Relaxed surfaces of Y3Ba2Sr4W6N18 (Immm)

Miller indices refer to the conventional cell with roughly a = 11.8 Å, b = 3.9 Å, c = 20.4 Å. A slab's termination, or an adsorbate's site, needn't be the most stable one. Unless it was free, the lattice is the bulk crystal's, which may come from another functional.

A (001) slab with N18Sr4W6Y3 beyond the crystal's formula (6 Ba, 72 N, 16 Sr, 24 W and 12 Y atoms), relaxed in r2SCAN:
130
Lattice="7.895 0 0 0 11.8487 0 0 0 33.5477" pbc="T T F"
Ba 5.922 5.924 7.692
N 0.032 0 7.918
N 3.916 0 7.918
N 4.041 3.792 7.92
N 7.802 3.792 7.92
N 4.041 8.056 7.92
N 7.802 8.057 7.92
Sr 1.974 2.059 8.003
Sr 1.974 9.789 8.003
Sr 5.921 1.948 8.072
Sr 5.921 9.901 8.072
W 0.018 0 9.723
W 3.93 0 9.723
W 0.004 3.96 9.689
W 3.944 3.96 9.689
W 0.004 7.888 9.689
W 3.944 7.888 9.689
N 5.921 0 10.11
N 1.974 3.912 10.143
N 3.983 5.924 10.13
N 7.86 5.924 10.13
N 1.974 7.937 10.143
N 1.974 0 10.16
N 0.004 1.962 10.156
N 3.945 1.962 10.155
N 5.922 3.929 10.171
N 5.922 7.92 10.171
N 0.004 9.887 10.156
N 3.945 9.887 10.155
Y 1.974 5.924 11.519
Y 1.974 1.987 11.637
Y 5.922 1.985 11.641
Y 5.921 5.924 11.616
Y 1.974 9.862 11.637
Y 5.922 9.863 11.641
N 1.974 0 13.22
N 5.921 0 13.199
N 3.949 1.967 13.192
N 7.894 1.967 13.193
N 1.974 3.932 13.217
N 5.921 3.931 13.228
N 0.001 5.924 13.247
N 3.947 5.924 13.249
N 1.974 7.917 13.217
N 5.921 7.918 13.228
N 3.949 9.882 13.192
N 7.894 9.881 13.193
W 0 0 13.589
W 3.948 0 13.588
W 0.003 3.924 13.62
W 3.945 3.923 13.62
W 0.003 7.925 13.62
W 3.945 7.926 13.62
Sr 1.973 1.969 15.327
Sr 5.922 1.973 15.326
Sr 1.973 9.88 15.327
Sr 5.922 9.876 15.326
N 3.953 0 15.41
N 7.889 0 15.411
N 0.004 3.845 15.446
N 3.944 3.842 15.446
Ba 1.975 5.924 15.399
Ba 5.92 5.924 15.408
N 0.004 8.004 15.446
N 3.944 8.006 15.446
Ba 3.948 0 18.139
Ba 7.894 0 18.149
N 1.97 2.08 18.102
N 5.925 2.082 18.102
N 1.979 5.924 18.137
N 5.916 5.924 18.137
N 1.97 9.769 18.102
N 5.925 9.767 18.102
Sr 0.001 3.955 18.221
Sr 3.946 3.951 18.222
Sr 0.001 7.893 18.221
Sr 3.946 7.897 18.222
W 1.971 2.001 19.927
W 5.924 2.002 19.927
W 1.971 9.848 19.927
W 5.924 9.847 19.927
W 1.974 5.924 19.959
W 5.921 5.924 19.959
N 1.973 0 20.3
N 5.922 0 20.299
N 0 1.993 20.33
N 3.947 1.994 20.32
N 0 5.924 20.328
N 3.947 5.924 20.349
N 0 9.856 20.33
N 3.947 9.855 20.32
N 1.975 3.957 20.355
N 5.92 3.957 20.356
N 1.975 7.892 20.355
N 5.92 7.891 20.356
Y 3.947 0 21.932
Y 0 3.938 21.911
Y 3.947 3.939 21.907
Y 0 7.911 21.911
Y 3.947 7.91 21.907
Y 0 0 22.029
N 2.009 0 23.418
N 5.886 0 23.418
N 0 2.012 23.405
N 3.947 1.996 23.377
N 1.97 3.963 23.392
N 5.924 3.963 23.392
N 0 5.924 23.387
N 3.947 5.924 23.438
N 1.97 7.886 23.392
N 5.924 7.886 23.392
N 0 9.836 23.405
N 3.947 9.853 23.377
W 1.956 5.924 23.824
W 5.938 5.924 23.824
W 1.97 1.964 23.858
W 5.924 1.964 23.858
W 1.97 9.885 23.858
W 5.924 9.885 23.858
Sr 0 3.865 25.545
Sr 3.947 3.977 25.476
Sr 3.947 7.872 25.476
Sr 0 7.984 25.545
N 2.067 2.132 25.628
N 5.828 2.132 25.628
N 1.942 5.924 25.63
N 5.953 5.924 25.63
N 2.067 9.716 25.628
N 5.828 9.717 25.628
Ba 3.947 0 25.856

A (001) slab with Ba2N18Sr2W6Y3 beyond the crystal's formula (8 Ba, 72 N, 14 Sr, 24 W and 12 Y atoms), relaxed in r2SCAN:
130
Lattice="7.895 0 0 0 11.8487 0 0 0 33.5477" pbc="T T F"
Ba 5.921 5.895 7.831
Ba 1.974 6.063 7.788
N 4.073 0.109 7.935
N 7.77 0.109 7.935
N 0.052 3.849 7.908
N 3.895 3.849 7.908
N 4.084 7.903 7.92
N 7.759 7.903 7.92
Sr 1.974 1.841 7.996
Sr 5.921 9.915 7.961
Sr 5.921 1.96 8.07
W 0.023 3.927 9.711
W 3.925 3.927 9.711
W 3.955 7.943 9.694
W 7.888 7.943 9.694
W 0 11.834 9.706
W 3.948 11.834 9.706
N 1.974 0.033 10.133
N 5.921 3.935 10.101
N 0.004 5.91 10.105
N 3.944 5.91 10.105
N 1.974 7.872 10.13
N 5.921 0.017 10.184
N 0.005 1.978 10.171
N 3.942 1.978 10.172
N 1.974 3.938 10.178
N 5.921 7.887 10.199
N 3.992 9.88 10.158
N 7.851 9.88 10.158
Y 1.974 9.871 11.508
Y 1.974 1.969 11.643
Y 5.921 1.972 11.647
Y 1.974 5.933 11.623
Y 5.921 5.924 11.624
Y 5.921 9.873 11.638
N 1.974 0.003 13.205
N 3.951 1.966 13.201
N 7.892 1.966 13.198
N 1.974 3.931 13.236
N 5.921 3.933 13.21
N 3.949 5.923 13.236
N 7.893 5.922 13.236
N 1.974 7.909 13.207
N 5.921 7.914 13.234
N 0.008 9.881 13.188
N 3.94 9.881 13.188
N 5.921 11.847 13.226
W 0 3.917 13.619
W 3.948 3.918 13.62
W 0.004 7.937 13.614
W 3.943 7.937 13.615
W 0.004 11.842 13.592
W 3.943 11.841 13.592
Sr 1.975 1.97 15.33
Sr 5.92 1.964 15.327
Sr 1.972 9.878 15.311
Sr 5.923 9.876 15.33
N 3.954 3.848 15.447
N 7.888 3.844 15.447
Ba 1.972 5.926 15.405
Ba 5.923 5.932 15.402
N 0.008 8.009 15.439
N 3.94 8.009 15.441
N 0.008 11.842 15.413
N 3.94 11.84 15.413
N 1.981 2.08 18.101
N 5.914 2.077 18.101
N 1.966 5.931 18.135
N 5.929 5.933 18.134
N 1.966 9.764 18.108
N 5.929 9.764 18.106
Ba 0.002 11.847 18.143
Ba 3.946 11.841 18.145
Sr 3.949 3.96 18.221
Sr 7.894 3.954 18.218
Sr 0.002 7.895 18.237
Sr 3.946 7.897 18.217
W 1.974 2.008 19.928
W 5.921 2.006 19.928
W 1.97 9.836 19.934
W 5.925 9.836 19.933
W 1.969 5.931 19.956
W 5.925 5.932 19.955
N 1.976 0.002 20.312
N 5.919 0.002 20.311
N 0 1.993 20.312
N 3.948 1.991 20.338
N 1.977 3.958 20.349
N 5.918 3.958 20.347
N 0 5.921 20.343
N 3.948 5.926 20.322
N 0 9.864 20.341
N 3.948 9.859 20.313
N 1.966 7.892 20.36
N 5.929 7.892 20.36
Y 3.947 0 21.924
Y 0 3.956 21.905
Y 3.948 3.953 21.9
Y 3.947 7.9 21.91
Y 0 11.84 21.924
Y 0 7.902 22.04
N 3.948 9.886 23.349
N 1.97 0.014 23.443
N 5.925 0.014 23.443
N 0 1.986 23.37
N 3.948 1.989 23.447
N 1.968 3.947 23.377
N 5.926 3.947 23.376
N 0 5.892 23.414
N 3.948 5.907 23.364
N 2.018 7.893 23.389
N 5.877 7.893 23.389
N 0 9.901 23.418
W 1.951 1.997 23.837
W 5.944 1.997 23.837
W 1.973 5.939 23.842
W 5.921 5.939 23.842
W 1.981 9.83 23.854
W 5.914 9.83 23.854
Sr 3.948 3.964 25.478
N 1.922 2.076 25.64
N 5.974 2.076 25.639
Sr 0 4.083 25.552
N 2.099 5.815 25.613
N 5.796 5.815 25.613
Sr 3.947 7.858 25.587
N 2.11 9.87 25.627
N 5.785 9.87 25.628
Ba 3.948 0.029 25.716
Ba 0 11.71 25.76

A (001) slab with N18Sr2W6Y3 beyond the crystal's formula (6 Ba, 72 N, 14 Sr, 24 W and 12 Y atoms), relaxed in r2SCAN:
128
Lattice="7.895 0 0 0 11.8487 0 0 0 33.5477" pbc="T T F"
Ba 5.922 6.081 7.608
N 0.172 0.115 7.913
N 3.776 0.115 7.912
N 4.091 3.802 7.912
N 7.753 3.801 7.912
N 0.063 7.934 7.925
N 3.887 7.934 7.925
Sr 1.975 9.777 7.862
Sr 5.921 1.853 7.969
Sr 1.974 2.082 7.955
W 3.965 3.959 9.67
W 7.879 3.958 9.67
W 0.015 7.903 9.664
W 3.936 7.904 9.664
W 0.022 11.835 9.67
W 3.926 11.835 9.67
N 5.922 0.035 10.095
N 1.975 3.905 10.115
N 1.975 0.016 10.222
N 0.001 1.97 10.182
N 3.949 1.97 10.18
N 5.922 3.923 10.219
N 3.983 5.903 10.17
N 7.862 5.903 10.17
N 1.975 7.918 10.221
N 5.923 7.871 10.166
N 0.047 9.889 10.158
N 3.903 9.889 10.157
Y 5.922 9.87 11.435
Y 1.975 5.913 11.47
Y 1.975 1.979 11.587
Y 5.923 1.969 11.585
Y 5.923 5.929 11.572
Y 1.975 9.868 11.59
N 5.923 -0.001 13.182
N 0.003 1.963 13.205
N 3.949 1.963 13.201
N 1.976 3.925 13.213
N 5.924 7.911 13.226
N 3.956 9.88 13.193
N 7.891 9.879 13.195
N 1.975 11.846 13.241
N 5.923 3.922 13.257
N 0.004 5.92 13.275
N 3.948 5.919 13.276
N 1.975 7.918 13.25
W 0.003 3.922 13.634
W 3.947 3.919 13.633
W 0 7.928 13.629
W 3.951 7.929 13.627
W 3.954 11.84 13.59
W 7.891 11.839 13.592
Sr 1.972 1.959 15.311
Sr 5.924 1.97 15.316
Sr 1.975 9.876 15.318
Sr 5.921 9.876 15.297
Ba 1.977 5.931 15.399
Ba 5.92 5.925 15.41
N 3.957 8.009 15.445
N 7.89 8.007 15.448
N 3.969 11.841 15.404
N 7.877 11.837 15.405
N 0.015 3.841 15.451
N 3.937 3.835 15.45
Ba 3.949 -0.001 18.137
N 1.959 2.083 18.097
N 5.932 2.09 18.097
N 1.992 5.936 18.142
N 5.9 5.933 18.144
N 1.979 9.766 18.1
N 5.912 9.764 18.103
Ba 7.892 11.842 18.149
Sr 0.002 3.965 18.237
Sr 3.944 3.955 18.232
Sr 7.893 7.897 18.23
Sr 3.948 7.897 18.251
W 1.97 2.003 19.914
W 5.922 2.005 19.915
W 1.974 9.845 19.919
W 5.918 9.844 19.92
W 1.978 5.934 19.956
W 5.915 5.933 19.958
N 1.97 0.005 20.273
N 5.921 0.006 20.272
N 3.946 2.002 20.291
N 7.893 2 20.335
N 1.971 3.961 20.343
N 5.92 3.962 20.347
N 7.894 5.927 20.307
N 3.945 9.862 20.321
N 7.893 9.855 20.297
N 3.946 5.925 20.365
N 1.978 7.894 20.353
N 5.913 7.893 20.354
Y 7.894 3.945 21.961
Y 3.946 3.956 21.963
Y 7.894 7.905 21.958
Y 3.946 11.844 21.975
Y 7.894 0.011 22.077
Y 3.946 7.903 22.113
N 3.946 2.002 23.328
N 7.894 5.908 23.325
N 7.894 9.855 23.326
N 2.007 0.021 23.378
N 5.886 0.021 23.378
N 7.894 2.019 23.432
N 1.972 3.954 23.366
N 5.92 3.954 23.367
N 1.926 7.884 23.39
N 5.966 7.884 23.39
N 3.946 9.902 23.382
N 3.946 5.889 23.453
W 1.99 1.966 23.878
W 5.904 1.966 23.878
W 1.952 5.938 23.877
W 5.942 5.938 23.878
W 1.959 9.87 23.884
W 5.933 9.869 23.884
N 2.116 2.123 25.635
N 5.778 2.122 25.635
Sr 0 3.843 25.593
Sr 3.947 4.072 25.579
N 1.802 5.81 25.635
N 6.093 5.81 25.635
N 1.91 9.839 25.622
N 5.982 9.839 25.622
Sr 7.894 7.996 25.686
Ba 3.946 11.692 25.94

A (001) slab (2 Ba, 18 N, 4 Sr, 6 W and 3 Y atoms), relaxed in r2SCAN:
33
Lattice="3.9475 0 0 0 11.8487 0 0 0 23.3409" pbc="T T F"
N 0 0 7.924
N 0 3.851 7.911
Ba 1.974 5.924 7.863
N 0 7.998 7.911
Sr 1.974 1.947 8.086
Sr 1.974 9.902 8.086
W 0 0 9.743
W 0 3.928 9.729
W 0 7.92 9.729
N 1.974 0 10.127
N 0 1.967 10.145
N 1.974 3.941 10.126
N 0 5.924 10.086
N 1.974 7.907 10.126
N 0 9.882 10.145
Y 1.974 1.98 11.67
Y 1.974 5.924 11.67
Y 1.974 9.869 11.67
N 1.974 0 13.214
N 0 1.967 13.196
N 1.974 3.941 13.215
N 1.974 7.907 13.215
N 0 9.882 13.196
N 0 5.924 13.254
W 0 0 13.598
W 0 3.928 13.612
W 0 7.92 13.612
Sr 1.974 1.947 15.255
Sr 1.974 9.902 15.255
N 0 0 15.416
N 0 3.851 15.43
N 0 7.998 15.43
Ba 1.974 5.924 15.478

A (001) slab with Ba4N18W6Y3 beyond the crystal's formula (10 Ba, 72 N, 12 Sr, 24 W and 12 Y atoms), relaxed in r2SCAN:
130
Lattice="7.895 0 0 0 11.8487 0 0 0 38.9341" pbc="T T F"
Ba 1.974 0 9.672
Ba 1.974 5.924 10.494
Ba 5.921 5.924 10.542
N 4.24 0 10.631
N 7.602 0 10.63
N 4.009 3.914 10.618
N 7.833 3.914 10.618
N 4.009 7.935 10.618
N 7.833 7.935 10.618
Sr 5.921 2.006 10.739
Sr 5.921 9.843 10.739
W 3.975 0 12.417
W 7.868 0 12.417
W 0.019 3.912 12.399
W 3.929 3.912 12.399
W 0.019 7.937 12.399
W 3.929 7.937 12.399
N 1.974 0 12.599
N 0.007 5.924 12.809
N 3.941 5.924 12.809
N 3.988 1.96 12.89
N 7.855 1.96 12.889
N 5.921 3.947 12.857
N 1.974 3.965 12.871
N 1.974 7.884 12.871
N 5.921 7.902 12.857
N 3.988 9.889 12.89
N 7.855 9.889 12.889
N 5.921 0 12.952
Y 1.974 1.979 14.225
Y 1.974 9.87 14.225
Y 5.921 1.983 14.347
Y 1.974 5.924 14.323
Y 5.922 5.924 14.304
Y 5.921 9.866 14.347
N 1.974 0 15.802
N 0.006 1.971 15.899
N 3.942 1.972 15.903
N 1.974 3.931 15.92
N 5.921 3.937 15.928
N 0.001 5.924 15.938
N 3.947 5.924 15.937
N 1.974 7.917 15.92
N 5.921 7.912 15.928
N 0.006 9.878 15.899
N 3.942 9.877 15.903
N 5.921 0 15.951
W 0.009 0 16.271
W 3.939 0 16.273
W 0.003 3.913 16.319
W 3.945 3.916 16.321
W 0.003 7.936 16.319
W 3.945 7.933 16.321
Sr 1.974 1.973 18.008
Sr 5.921 1.963 18.019
Sr 1.974 9.875 18.008
Sr 5.921 9.886 18.019
N 0.045 0 18.092
N 3.903 0 18.094
N 0.002 3.842 18.143
N 3.946 3.849 18.147
Ba 1.968 5.924 18.109
Ba 5.927 5.924 18.102
N 0.002 8.007 18.143
N 3.946 8 18.147
Ba 0.005 0 20.825
Ba 3.942 0 20.832
N 1.972 2.083 20.791
N 5.923 2.076 20.787
N 1.929 5.924 20.842
N 5.966 5.924 20.84
N 1.972 9.766 20.791
N 5.923 9.773 20.787
Sr 0 3.951 20.926
Sr 3.948 3.961 20.915
Sr 0 7.898 20.926
Sr 3.948 7.887 20.915
W 1.97 2.011 22.615
W 5.924 2.009 22.613
W 1.97 9.837 22.615
W 5.924 9.84 22.613
W 1.965 5.924 22.663
W 5.93 5.924 22.661
N 1.973 0 22.996
N 5.922 0 22.997
N 0 1.993 23.014
N 3.948 1.988 23.006
N 1.968 3.953 23.035
N 5.927 3.952 23.031
N 3.948 5.924 22.983
N 1.968 7.895 23.035
N 5.927 7.897 23.031
N 0 9.856 23.014
N 3.948 9.861 23.006
N 0 5.924 23.132
Y 0 0 24.611
Y 3.947 0 24.63
Y 3.948 3.941 24.587
Y 3.948 7.907 24.587
Y 0 3.945 24.709
Y 0 7.903 24.709
N 2.014 3.964 26.045
N 5.881 3.964 26.044
N 3.947 5.924 25.982
N 2.014 7.884 26.045
N 5.881 7.884 26.044
N 1.967 0 26.125
N 5.928 0 26.125
N 0 1.96 26.063
N 3.947 1.978 26.077
N 0 9.889 26.063
N 3.947 9.871 26.077
N 0 5.924 26.335
W 1.955 2.013 26.535
W 5.94 2.013 26.535
W 2.001 5.924 26.517
W 5.894 5.924 26.517
W 1.955 9.836 26.535
W 5.94 9.836 26.535
Sr 3.947 3.918 28.195
Sr 3.947 7.93 28.195
N 2.035 2.01 28.316
N 5.859 2.011 28.316
N 2.267 5.924 28.304
N 5.628 5.924 28.303
N 2.035 9.838 28.316
N 5.859 9.838 28.316
Ba 0 0 28.44
Ba 3.947 0 28.392
Ba 0 5.924 29.262

A (001) slab with N36Sr10W12Y6 beyond the crystal's formula (4 Ba, 72 N, 18 Sr, 24 W and 12 Y atoms), relaxed in r2SCAN:
130
Lattice="7.895 0 0 0 11.8487 0 0 0 39.0865" pbc="T T F"
N 3.979 0.007 10.668
N 7.857 0.007 10.667
N 0.132 3.856 10.697
N 3.81 3.855 10.698
Sr 1.973 5.931 10.723
N 0.132 8.006 10.697
N 3.81 8.007 10.698
Sr 1.97 1.977 10.817
Sr 5.918 2.092 10.768
Sr 5.918 9.771 10.768
Sr 1.97 9.885 10.817
W 3.961 0.006 12.472
W 7.876 0.007 12.471
W 0 3.976 12.467
W 3.941 3.976 12.468
W 0 7.886 12.467
W 3.941 7.885 12.467
N 1.97 0.006 12.864
N 5.918 0.006 12.917
N 3.948 1.97 12.905
N 7.888 1.97 12.903
N 5.918 3.923 12.903
N 0.039 5.931 12.929
N 3.902 5.93 12.929
N 5.918 7.937 12.903
N 3.948 9.891 12.904
N 7.889 9.891 12.903
N 1.97 3.942 12.963
N 1.97 7.918 12.963
Y 5.919 5.93 14.292
Y 1.971 1.987 14.4
Y 5.918 1.99 14.396
Y 1.97 5.93 14.428
Y 1.971 9.872 14.4
Y 5.918 9.87 14.396
N 1.972 0.004 15.96
N 5.919 0.004 15.98
N 3.945 1.972 15.953
N 7.893 1.971 15.951
N 1.971 3.933 16.009
N 5.919 3.936 15.986
N 3.945 5.929 16.03
N 7.893 5.929 16.032
N 1.971 7.925 16.008
N 5.919 7.922 15.985
N 3.945 9.885 15.953
N 7.893 9.886 15.951
W 7.892 0.004 16.35
W 3.944 0.004 16.351
W 3.948 3.926 16.393
W 7.888 3.924 16.394
W 3.948 7.93 16.393
W 7.888 7.932 16.393
Sr 1.973 1.975 18.092
Sr 5.917 1.969 18.095
Sr 1.973 9.88 18.092
Sr 5.917 9.885 18.094
N 0.003 0.004 18.172
N 3.939 0.004 18.173
N 3.952 3.843 18.219
N 7.886 3.839 18.219
Ba 1.97 5.928 18.186
Ba 5.92 5.928 18.172
N 3.952 8.013 18.218
N 7.886 8.016 18.218
N 1.983 2.085 20.868
N 5.917 2.082 20.868
N 1.971 5.921 20.915
N 5.929 5.921 20.914
N 1.983 9.757 20.868
N 5.917 9.76 20.868
Ba 0.004 11.845 20.9
Ba 3.949 11.846 20.915
Sr 0.001 3.949 20.994
Sr 3.952 3.955 20.992
Sr 0.001 7.893 20.995
Sr 3.952 7.888 20.992
W 1.98 2 22.693
W 5.92 1.999 22.693
W 1.977 5.92 22.737
W 5.925 5.92 22.736
W 1.98 9.841 22.693
W 5.92 9.843 22.694
N 0.002 1.991 23.078
N 3.95 1.988 23.101
N 1.976 3.953 23.135
N 5.924 3.953 23.134
N 0.002 5.92 23.126
N 3.95 5.92 23.107
N 1.976 7.887 23.135
N 5.924 7.888 23.134
N 0.002 9.848 23.078
N 3.95 9.851 23.101
N 1.976 11.844 23.055
N 5.924 11.844 23.056
Y 0.003 3.937 24.686
Y 3.951 3.935 24.69
Y 0.003 7.901 24.686
Y 3.951 7.903 24.69
Y 0.004 11.843 24.658
Y 3.95 11.843 24.795
N 0.003 1.982 26.123
N 0.003 9.855 26.124
N 3.951 2.001 26.183
N 1.98 3.954 26.183
N 5.921 3.954 26.182
N 0.004 5.918 26.222
N 3.951 5.918 26.17
N 1.98 7.882 26.183
N 5.921 7.882 26.182
N 3.951 9.836 26.184
N 1.935 11.842 26.157
N 5.967 11.843 26.158
W 1.973 1.948 26.62
W 5.928 1.949 26.619
W 1.993 5.918 26.615
W 5.908 5.918 26.615
W 1.974 9.887 26.62
W 5.928 9.888 26.619
Sr 3.951 3.832 28.319
Sr 0.003 3.947 28.269
Sr 0.003 7.888 28.269
Sr 3.951 8.002 28.318
N 1.842 2.068 28.389
N 6.059 2.069 28.389
N 2.012 5.917 28.419
N 5.889 5.918 28.419
N 1.842 9.767 28.389
N 6.059 9.766 28.389
Sr 0.001 11.842 28.363
